Relaxed crystal structures

Ho2GeBr2 (R-3m), relaxed in HSE06+D3:
{"group": "R-3m", "cell": {"a": 4.053, "c": 28.576}, "sites": [["Ho", "6c", 0, 0, 0.3881], ["Ge", "3a", 0, 0, 0], ["Br", "6c", 0, 0, 0.2181]]}

Sc2CI2 (R-3m), relaxed in HSE06+D3:
{"group": "R-3m", "cell": {"a": 3.594, "c": 29.233}, "sites": [["Sc", "6c", 0, 0, 0.3733], ["C", "3a", 0, 0, 0], ["I", "6c", 0, 0, 0.2242]]}

Bi2Se3 (R-3m), relaxed in HSE06+D3:
{"group": "R-3m", "cell": {"a": 4.09, "c": 28.214}, "sites": [["Bi", "6c", 0, 0, 0.4009], ["Se", "3a", 0, 0, 0], ["Se", "6c", 0, 0, 0.211]]}

Pb2SeI2 (R-3m), relaxed in HSE06+D3:
{"group": "R-3m", "cell": {"a": 4.393, "c": 31.301}, "sites": [["Pb", "6c", 0, 0, 0.388], ["Se", "3a", 0, 0, 0], ["I", "6c", 0, 0, 0.2168]]}

Y2GeI2 (R-3m), relaxed in HSE06+D3:
{"group": "R-3m", "cell": {"a": 4.162, "c": 30.795}, "sites": [["Y", "6c", 0, 0, 0.3834], ["Ge", "3a", 0, 0, 0], ["I", "6c", 0, 0, 0.219]]}

Dy2GeCl2 (R-3m), relaxed in HSE06+D3:
{"group": "R-3m", "cell": {"a": 4.019, "c": 26.907}, "sites": [["Dy", "6c", 0, 0, 0.3928], ["Ge", "3a", 0, 0, 0], ["Cl", "6c", 0, 0, 0.2168]]}

Ho2CCl2 (R-3m), relaxed in HSE06+D3:
{"group": "R-3m", "cell": {"a": 3.637, "c": 26.82}, "sites": [["Ho", "6c", 0, 0, 0.3826], ["C", "3a", 0, 0, 0], ["Cl", "6c", 0, 0, 0.2198]]}

Sc2CBr2 (R-3m), relaxed in HSE06+D3:
{"group": "R-3m", "cell": {"a": 3.463, "c": 27.465}, "sites": [["Sc", "6c", 0, 0, 0.377], ["C", "3a", 0, 0, 0], ["Br", "6c", 0, 0, 0.2234]]}

RhTh2Br2 (R-3m), relaxed in HSE06+D3:
{"group": "R-3m", "cell": {"a": 4.05, "c": 30.332}, "sites": [["Rh", "3a", 0, 0, 0], ["Th", "6c", 0, 0, 0.385], ["Br", "6c", 0, 0, 0.214]]}

UO2F2 (R-3m), relaxed in HSE06+D3:
{"group": "R-3m", "cell": {"a": 4.206, "c": 15.116}, "sites": [["U", "3a", 0, 0, 0], ["O", "6c", 0, 0, 0.1142], ["F", "6c", 0, 0, 0.3363]]}
